Relaxed surfaces of CuAl5W2 (P-4m2)

Miller indices refer to the conventional cell with roughly a = 3.7 Å, c = 8.2 Å. A slab's termination, or an adsorbate's site, needn't be the most stable one. Unless it was free, the lattice is the bulk crystal's, which may come from another functional.

A (112) slab (25 Al, 5 Cu and 10 W atoms), relaxed in r2SCAN+rVV10:
40
Lattice="5.2211 0 0 0 9.8923 0 0 0 23.8071" pbc="T T F"
Al 3.881 1.069 7.242
Al 3.903 6.2 7.321
Al 0.041 3.632 7.417
Al 2.546 3.633 7.42
Al 0.08 8.518 7.477
W 1.271 1.137 7.588
W 1.298 6.036 7.564
Cu 2.596 8.526 7.56
W 3.915 4.603 9.628
Al 1.307 9.489 9.64
Al 2.592 2.183 9.659
Al 5.209 2.19 9.657
Cu 0.017 7.133 9.709
Al 2.645 7.101 9.668
W 3.917 9.65 9.706
Al 1.308 4.789 9.788
Al 3.922 8.087 11.824
Al 0.001 0.813 11.904
Al 2.622 0.813 11.904
W 1.315 3.23 11.863
Cu 2.613 5.759 11.904
Al 5.218 5.759 11.904
W 1.315 8.288 11.944
Al 3.922 3.43 11.983
Al 1.308 6.729 14.019
W 3.917 1.867 14.101
Cu 0.017 4.384 14.098
Al 2.645 4.417 14.139
Al 2.592 9.334 14.148
Al 1.307 2.028 14.167
W 3.915 6.914 14.179
Al 5.209 9.327 14.151
W 1.271 0.488 16.219
Cu 2.596 2.991 16.247
W 1.298 5.481 16.243
Al 0.08 3 16.33
Al 0.041 7.885 16.39
Al 2.546 7.884 16.387
Al 3.903 5.318 16.486
Al 3.881 0.556 16.566

A (101) slab (40 Al, 8 Cu and 16 W atoms), relaxed in r2SCAN+rVV10 with the first 24 atoms held:
64
Lattice="7.3838 0 0 0 9.1775 0 0 0 28.26" pbc="T T F"
Al 1.846 1.618 11.67
Al 5.538 1.618 11.67
Cu 0 6.207 11.67
Cu 3.692 6.207 11.67
W 0 3.476 12.487
W 3.692 3.476 12.487
W 1.846 8.196 12.544
W 5.538 8.196 12.544
Al 0 0.876 13.36
Al 3.692 0.876 13.36
Al 1.846 5.465 13.36
Al 5.538 5.465 13.36
Al 0 7.216 14.13
Al 3.692 7.216 14.13
Al 1.846 2.971 14.281
Al 5.538 2.971 14.281
Al 1.846 0.133 15.05
Al 5.538 0.133 15.05
Cu 0 4.722 15.05
Cu 3.692 4.722 15.05
W 0 1.991 15.867
W 3.692 1.991 15.867
W 1.846 6.711 15.924
W 5.538 6.711 15.924
Al 0 1.023 7.477
Al 1.873 6.164 7.63
Al 5.511 6.164 7.63
Al 1.802 3.149 8.211
Al 5.581 3.149 8.211
Cu 0 7.702 8.321
Cu 3.692 7.716 8.469
W 0 4.998 9.13
W 3.692 4.964 9.111
W 1.843 0.457 9.198
W 5.54 0.457 9.198
Al 3.692 2.333 9.846
Al 0 2.356 9.949
Al 1.845 6.942 10.069
Al 5.538 6.942 10.069
Al 0 8.757 10.771
Al 3.692 8.786 10.784
Al 1.851 4.408 10.87
Al 5.533 4.408 10.87
Al 1.831 3.991 16.75
Al 5.553 3.991 16.75
Al 0 8.562 16.785
Al 3.692 8.564 16.785
Al 0 5.789 17.549
Al 3.692 5.776 17.525
Al 1.848 1.431 17.645
Al 5.536 1.431 17.645
Cu 3.692 3.261 18.347
Cu 0 3.292 18.427
Al 1.849 7.872 18.573
Al 5.535 7.872 18.573
W 0 0.567 19.216
W 3.692 0.569 19.233
W 1.851 5.22 19.246
W 5.533 5.22 19.246
Al 1.805 2.53 20.012
Al 5.578 2.53 20.012
Al 0 6.979 20.136
Al 3.692 7.005 20.144
Al 3.692 4.227 20.79

A (001) slab (10 Al, 2 Cu and 4 W atoms), relaxed in r2SCAN+rVV10 with the first 8 atoms held:
16
Lattice="3.6919 0 0 0 3.6919 0 0 0 29.6312" pbc="T T F"
Al 0 0 11.571
Al 1.846 1.846 11.571
W 1.846 0 13.6
Al 0 1.846 13.859
Cu 0 0 15.772
Al 1.846 1.846 15.772
Al 1.846 0 17.685
W 0 1.846 17.944
Al 1.846 1.846 7.304
Cu 0 0 7.475
Al 1.846 0 9.248
W 0 1.846 9.544
Al 0 0 19.997
Al 1.846 1.846 19.99
W 1.846 0 21.961
Al 0 1.846 22.349

A (213) slab (40 Al, 8 Cu and 16 W atoms), relaxed in r2SCAN+rVV10 with the first 24 atoms held:
64
Lattice="8.2553 0 0 -1.6511 9.7535 0 0 0 25.8581" pbc="T T F"
W 4.128 6.063 10.985
W 4.953 1.064 11.057
Al 5.779 3.773 11.377
Al 4.953 8.65 11.377
Al 7.43 1.706 11.637
Al 6.604 6.26 11.827
Cu 0 4.192 12.088
Al -0.826 9.069 12.088
W 0.826 6.902 12.407
W 1.651 1.902 12.48
Al 2.477 4.612 12.799
Al 1.651 9.488 12.799
Al 4.128 2.544 13.059
Al 3.302 7.098 13.25
Al 5.779 0.154 13.51
Cu 4.953 5.031 13.51
W 5.779 7.74 13.829
W 6.604 2.741 13.902
Al 0 0.573 14.221
Al -0.826 5.45 14.221
Al 0.826 3.383 14.482
Al 0 7.937 14.672
Al 2.477 0.993 14.932
Cu 1.651 5.869 14.932
Al -0.755 8.947 7.498
Al -0.016 3.609 7.663
Al 0.722 6.475 7.819
Cu 1.615 1.659 7.981
W 2.411 4.32 8.267
W 1.667 9.159 8.312
Al 3.199 6.898 8.433
Al 4.012 2.082 8.509
Al 4.195 9.72 8.633
Al 4.977 4.581 8.781
Al 5.837 7.333 9.238
Cu 6.601 2.507 9.261
W -0.843 5.209 9.618
W -0.021 0.237 9.662
Al 0.853 2.954 10.029
Al 0.021 7.816 9.96
Al 2.479 0.791 10.286
Al 1.642 5.466 10.409
Al 2.502 8.226 10.641
Cu 3.306 3.353 10.69
W 3.286 3.571 15.343
W 2.458 8.558 15.298
Al 4.948 1.423 15.675
Al 4.097 6.249 15.651
Al 5.781 4.179 15.896
Al 4.949 8.861 16.009
Cu 6.574 6.693 16.319
Al 7.439 1.821 16.394
W -0.001 4.436 16.691
W -0.814 9.381 16.659
Al 1.58 2.28 17.113
Al 0.704 7.08 17.085
Al 2.417 5.041 17.576
Al 3.254 0.02 17.655
Cu 3.346 7.554 17.705
Al 4.206 2.752 17.859
W 5.817 0.485 17.99
W 4.987 5.325 18.002
Al 5.809 8 18.328
Al 6.657 3.2 18.421

A (113) slab (60 Al, 12 Cu and 24 W atoms), relaxed in r2SCAN+rVV10:
96
Lattice="5.2211 0 0 0 22.9723 0 0 0 26.1978" pbc="T T F"
Al 2.612 0.229 7.46
Cu 5.189 0.329 7.538
Al 1.248 2.601 7.611
Al 3.926 14.062 7.755
W 3.848 2.517 7.998
W 1.317 14.056 8.052
Al 2.624 4.961 8.306
Al 5.133 4.963 8.306
Al 0.078 16.467 8.311
Al 2.566 16.455 8.316
Al 1.27 7.456 8.674
Al 3.927 18.954 8.668
W 3.888 7.252 8.911
W 1.317 18.755 8.912
Al 0.092 21.184 9.161
Cu 2.65 21.185 9.238
Al 2.698 9.642 9.282
Cu 5.185 9.664 9.361
Al 1.23 11.915 9.455
Al 3.914 0.572 9.718
W 1.31 0.704 9.788
W 3.849 12.187 9.756
Al 2.593 3.111 10.239
Al 5.201 3.105 10.228
Al 0.012 14.588 10.233
Al 2.596 14.589 10.24
W 1.302 5.472 10.66
W 3.941 16.95 10.664
Al 3.916 5.605 10.853
Al 1.332 17.101 10.854
Al 2.677 19.39 11.145
Al 0.021 7.904 11.171
Cu 2.618 7.923 11.228
Cu 0.03 19.409 11.206
Al 1.318 21.687 11.505
Al 3.907 10.278 11.579
W 1.296 10.394 11.679
W 3.929 21.876 11.694
Al 0.017 1.302 12.148
Al 2.587 12.77 12.114
Al 5.198 12.769 12.117
Al 2.621 1.302 12.153
W 3.935 3.667 12.598
W 1.309 15.145 12.585
Al 1.319 3.861 12.74
Al 3.916 15.335 12.738
Cu 0.009 6.146 13.099
Al 2.615 6.152 13.105
Al 0.004 17.627 13.093
Cu 2.619 17.633 13.098
Al 1.305 8.444 13.46
Al 3.929 19.917 13.458
W 3.92 8.633 13.613
W 1.325 20.111 13.6
Al 0.01 22.477 14.045
Al 2.628 22.477 14.05
Al 2.588 11.009 14.081
Al 5.197 11.008 14.083
W 1.318 1.902 14.504
W 3.906 13.385 14.519
Al 1.296 13.501 14.619
Al 3.929 2.092 14.693
Cu 2.64 4.37 14.992
Cu 0.008 15.855 14.969
Al 2.632 15.875 15.027
Al 0.067 4.389 15.053
Al 3.943 6.677 15.344
Al 1.306 18.174 15.345
W 1.33 6.828 15.534
W 3.912 18.307 15.538
Al 2.622 9.191 15.965
Al 5.207 9.189 15.958
Al 2.59 20.673 15.97
Al 5.203 20.668 15.959
W 3.92 0.102 16.41
W 1.239 11.592 16.442
Al 1.304 0.234 16.48
Al 3.841 11.864 16.743
Cu 2.574 14.114 16.837
Al 0.088 14.137 16.916
Cu 0.039 2.594 16.959
Al 2.703 2.595 17.036
W 3.928 5.024 17.286
W 1.277 16.527 17.287
Al 1.316 4.824 17.53
Al 3.881 16.322 17.523
Al 2.688 7.311 17.887
Al 5.176 7.323 17.882
Al 0.014 18.818 17.891
Al 2.523 18.816 17.892
W 3.928 9.723 18.146
W 1.237 21.262 18.2
Al 1.315 9.717 18.443
Al 3.859 21.177 18.587
Cu 2.579 0.477 18.66
Al 0.002 0.578 18.738

A (213) slab (40 Al, 8 Cu and 16 W atoms), relaxed in r2SCAN+rVV10 with the first 24 atoms held:
64
Lattice="8.2553 0 0 -1.6511 9.7535 0 0 0 25.9282" pbc="T T F"
W 1.651 1.902 10.867
Al 2.477 4.612 11.186
Al 1.651 9.488 11.186
Al 4.128 2.544 11.447
Al 3.302 7.098 11.637
Al 5.779 0.154 11.897
Cu 4.953 5.031 11.897
W 5.779 7.74 12.217
W 6.604 2.741 12.289
Al 0 0.573 12.609
Al -0.826 5.45 12.609
Al 0.826 3.383 12.869
Al 0 7.937 13.059
Al 2.477 0.993 13.32
Cu 1.651 5.869 13.32
W 2.477 8.579 13.639
W 3.302 3.579 13.712
Al 4.953 1.412 14.031
Al 4.128 6.289 14.031
Al 5.779 4.221 14.291
Al 4.953 8.775 14.482
Al 7.43 1.831 14.742
Cu 6.604 6.708 14.742
W -0.826 9.417 15.061
Al 4.954 4.349 7.506
Al 5.722 7.281 7.674
Cu 6.602 2.447 7.861
W -0.028 0.258 8.115
W -0.866 5.138 8.095
Al -0.074 7.731 8.249
Al 0.746 2.927 8.362
Al 2.534 0.734 8.481
Al 1.706 5.436 8.561
Al 2.544 8.22 9.007
Cu 3.296 3.325 9.082
W 4.122 6.047 9.421
W 4.954 1.104 9.471
Al 4.95 8.674 9.729
Al 5.837 3.801 9.876
Al 7.433 1.618 10.106
Al 6.605 6.311 10.216
Al -0.81 9.056 10.444
Cu 0.019 4.203 10.516
W 0.844 6.905 10.769
W -0.021 4.408 15.161
Al 1.653 2.258 15.483
Al 0.784 7.088 15.469
Al 2.47 5.031 15.705
Al 1.665 9.669 15.842
Cu 3.27 7.54 16.093
Al 4.143 2.645 16.21
W 5.808 0.461 16.488
W 4.962 5.265 16.509
Al 5.772 7.986 16.811
Al 6.541 3.102 16.936
Al -0.887 5.843 17.397
Al -0.015 0.853 17.456
Cu 0.041 8.386 17.511
Al 0.901 3.561 17.677
W 2.528 1.32 17.803
W 1.643 6.143 17.854
Al 2.445 8.818 18.204
Al 3.342 4.011 18.261
Al 4.056 6.713 18.448

A (111) slab (50 Al, 10 Cu and 20 W atoms), relaxed in r2SCAN+rVV10:
80
Lattice="5.2211 0 0 0 17.5968 0 0 0 27.205" pbc="T T F"
Al 2.571 3.125 7.48
Al 5.181 3.126 7.471
Al 1.253 0.655 7.844
Al 3.898 9.456 7.822
W 1.288 9.514 8.115
W 3.866 0.907 8.161
Al 2.706 16.054 8.647
Al 0.119 7.211 8.65
Cu 2.593 7.213 8.72
Cu 5.206 16.107 8.724
Al 3.882 5.044 9.099
Al 1.286 13.836 9.069
W 1.275 4.728 9.2
W 3.896 13.699 9.326
Al 2.594 11.33 9.594
Al 5.207 11.312 9.614
Al 2.593 2.418 9.941
Al 5.192 2.415 9.94
Al 1.295 8.748 10.49
W 3.906 8.879 10.492
Al 3.915 17.516 10.535
W 1.305 0.092 10.566
Cu 0.005 6.445 11.115
Al 2.623 6.434 11.103
Al 0.045 15.239 11.124
Cu 2.644 15.292 11.162
W 3.913 4.024 11.728
W 1.331 12.842 11.671
Al 1.3 4.225 11.775
Al 3.94 13.017 11.753
Al 0.003 10.51 12.24
Al 2.624 10.512 12.236
Al 0.008 1.672 12.431
Al 2.612 1.669 12.435
Al 3.916 7.917 12.906
W 1.307 8.153 12.993
Al 1.322 16.707 12.986
W 3.937 16.957 13.067
Al 0.011 5.7 13.603
Cu 2.595 5.7 13.603
Cu 0.027 14.498 13.603
Al 2.653 14.498 13.603
W 3.937 12.04 14.138
W 1.307 3.247 14.212
Al 1.322 12.29 14.22
Al 3.916 3.483 14.299
Al 0.008 9.728 14.774
Al 2.612 9.731 14.77
Al 0.003 0.89 14.965
Al 2.624 0.888 14.969
Al 1.3 7.175 15.43
W 3.913 7.376 15.477
Al 3.94 15.98 15.452
W 1.331 16.155 15.534
Cu 2.644 13.705 16.043
Cu 0.005 4.955 16.09
Al 2.623 4.966 16.102
Al 0.045 13.758 16.081
W 1.305 11.308 16.639
W 3.906 2.521 16.713
Al 1.295 2.653 16.715
Al 3.915 11.481 16.67
Al 2.593 8.982 17.264
Al 5.192 8.985 17.265
Al 2.594 0.07 17.611
Al 5.207 0.088 17.591
W 3.896 15.298 17.879
W 1.275 6.672 18.005
Al 3.882 6.356 18.106
Al 1.286 15.161 18.136
Cu 2.593 4.187 18.485
Cu 5.206 12.89 18.481
Al 0.119 4.189 18.555
Al 2.706 12.943 18.558
W 3.866 10.493 19.044
W 1.288 1.886 19.09
Al 3.898 1.944 19.383
Al 1.253 10.745 19.361
Al 2.571 8.275 19.725
Al 5.181 8.274 19.734

A (113) slab (30 Al, 6 Cu and 12 W atoms), relaxed in r2SCAN+rVV10 with the first 19 atoms held:
48
Lattice="5.2211 0 0 2.6106 11.4862 0 0 0 25.8482" pbc="T T F"
Al 3.916 5.637 10.84
Cu 2.611 7.926 11.189
Al 5.221 7.926 11.189
Al 3.916 10.216 11.539
W 6.526 10.405 11.715
Al 2.611 1.293 12.144
Al 5.221 1.293 12.144
W 3.916 3.667 12.573
Al 1.305 3.857 12.749
Al 2.611 6.146 13.099
Cu 5.221 6.146 13.099
Al 6.526 8.436 13.449
W 3.916 8.625 13.625
Al 2.611 10.999 14.054
Al 5.221 10.999 14.054
W 1.305 1.887 14.482
Al 3.916 2.077 14.659
Cu 2.611 4.366 15.009
Al 5.221 4.366 15.009
Al 2.6 0.236 7.461
Cu 5.18 0.339 7.538
Al 1.241 2.618 7.611
W 3.84 2.524 7.992
Al 2.626 4.984 8.306
Al 5.133 4.982 8.303
Al 6.505 7.486 8.692
W 3.897 7.275 8.911
Al 2.693 9.705 9.178
Cu 5.242 9.703 9.258
Al 3.902 0.579 9.718
W 1.298 0.702 9.785
Al 2.583 3.118 10.232
Al 5.191 3.11 10.222
W 1.297 5.476 10.664
Al 3.923 6.673 15.349
W 6.53 6.821 15.53
Al 2.609 9.189 15.958
Al 5.195 9.196 15.952
W 3.856 0.107 16.433
Al 1.237 0.363 16.71
Cu 5.204 2.616 16.839
Al 2.702 2.623 16.942
W 3.909 5.017 17.292
Al 1.29 4.826 17.505
Al 2.668 7.315 17.881
Al 5.159 7.327 17.869
W 3.913 9.721 18.138
Al 6.522 9.724 18.437

A (111) slab (25 Al, 5 Cu and 10 W atoms), relaxed in r2SCAN+rVV10 with the first 16 atoms held:
40
Lattice="5.2211 0 0 2.6106 8.7984 0 0 0 26.603" pbc="T T F"
Al 2.611 3.237 11.11
Al 5.221 3.237 11.11
Al 1.305 0.665 11.677
W 3.916 0.912 11.754
Cu 2.611 7.249 12.356
Al 5.221 7.249 12.356
W 6.526 4.788 12.958
Al 3.916 5.035 13.035
Al 2.611 2.463 13.603
Al 5.221 2.463 13.603
W 1.305 0.138 14.247
Al 6.526 8.689 14.17
Al 2.611 6.475 14.849
Cu 5.221 6.475 14.849
W 3.916 4.013 15.451
Al 1.305 4.26 15.528
Cu 2.589 8.649 7.591
Al 5.14 8.677 7.598
Al 3.862 6.355 7.804
W 6.482 6.398 8.116
Al 5.263 4.039 8.541
Al 2.526 4.041 8.567
Al 3.932 1.628 9.04
W 1.312 1.642 9.264
Al 2.592 7.987 9.908
Cu 5.219 7.983 9.983
W 3.9 5.542 10.463
Al 6.517 5.746 10.564
Al 2.61 1.697 16.107
Al 5.218 1.695 16.104
Al 3.952 7.899 16.619
W 6.558 8.179 16.715
Cu 2.639 5.668 17.446
Al 5.257 5.681 17.435
W 1.291 3.225 17.861
Al 3.895 3.425 18.199
Al 2.599 0.879 18.615
Al 5.321 0.876 18.6
W 3.992 7.38 19.067
Al 6.6 7.217 19.309

A (214) slab (40 Al, 8 Cu and 16 W atoms), relaxed in r2SCAN+rVV10 with the first 24 atoms held:
64
Lattice="8.2553 0 0 3.3021 10.687 0 0 0 24.4755" pbc="T T F"
Al 4.128 3.597 10.499
Al 3.302 0.778 10.615
Cu 4.953 6.122 10.615
W 5.779 8.85 10.571
Al 5.779 1.288 11.264
W 6.604 3.904 11.308
Al 7.43 6.632 11.264
Al 8.255 9.156 11.38
Al 9.081 4.618 11.797
Al 8.255 1.799 11.913
Cu 9.906 7.142 11.913
W 10.732 9.87 11.869
Al 2.477 2.309 12.562
W 3.302 4.924 12.606
Al 4.128 7.652 12.562
Al 4.953 10.177 12.678
Al 5.779 5.638 13.096
W 4.128 0.203 13.167
Al 4.953 2.819 13.211
Cu 6.604 8.162 13.211
Al 7.43 3.329 13.86
W 8.255 5.945 13.905
Al 9.081 8.673 13.86
Al 6.604 0.51 13.976
Al 9.158 3.371 7.354
Al 10.656 8.812 7.42
W 8.342 0.844 7.525
Al 9.851 5.967 7.515
Al 2.584 1.327 7.834
Al 4.882 9.323 7.973
Cu 3.272 4.101 8.116
W 4.082 6.76 8.126
Al 6.664 7.134 8.534
Al 5.684 4.621 8.607
Al 7.522 9.894 8.628
W 4.94 1.896 8.787
Al 7.413 2.592 9.16
Cu 8.256 5.115 9.312
W 9.078 7.832 9.329
Al 9.921 10.483 9.266
Al 0.844 0.255 9.963
W 1.646 2.883 10.014
Al 2.48 5.65 10.011
Al 3.295 8.178 10.091
Al 2.48 6.631 14.379
W 0.857 1.228 14.498
Al 1.649 3.865 14.516
Cu 3.299 9.22 14.455
Al 5.791 9.63 15.097
Al 4.121 4.338 15.203
W 4.958 6.984 15.158
Al 3.371 1.506 15.396
W 5.845 2.224 15.705
Cu 8.287 10.156 15.755
Al 6.531 4.898 15.852
Al 7.393 7.632 15.974
W 9.94 8.031 16.344
Al 7.292 0.032 16.506
Al 9.154 5.472 16.483
Al 8.193 2.774 16.693
Cu 1.522 0.621 16.936
W 2.427 3.335 16.943
Al 4.115 8.809 16.943
Al 3.35 5.981 17.073

A (101) slab (20 Al, 4 Cu and 8 W atoms), relaxed in r2SCAN+rVV10 with the first 12 atoms held:
32
Lattice="3.6919 0 0 0 9.1775 0 0 0 27.4904" pbc="T T F"
Al 1.846 1.618 11.67
Cu 0 6.207 11.67
W 0 3.476 12.487
W 1.846 8.196 12.544
Al 0 0.876 13.36
Al 1.846 5.465 13.36
Al 0 7.216 14.13
Al 1.846 2.971 14.281
Al 1.846 0.133 15.05
Cu 0 4.722 15.05
W 0 1.991 15.867
W 1.846 6.711 15.924
Al 0 1.003 7.48
Al 1.846 6.168 7.624
Al 1.846 3.171 8.236
Cu 0 7.699 8.377
W 0 4.97 9.079
W 1.846 0.479 9.175
Al 0 2.371 9.943
Al 1.846 6.95 10.063
Al 0 8.76 10.801
Al 1.846 4.437 10.879
Al 1.846 3.988 16.76
Al 0 8.554 16.774
Al 1.846 1.375 17.61
Al 0 5.788 17.564
Cu 0 3.281 18.421
Al 1.846 7.859 18.548
W 0 0.565 19.211
W 1.846 5.23 19.243
Al 1.846 2.52 19.929
Al 0 6.999 20.114
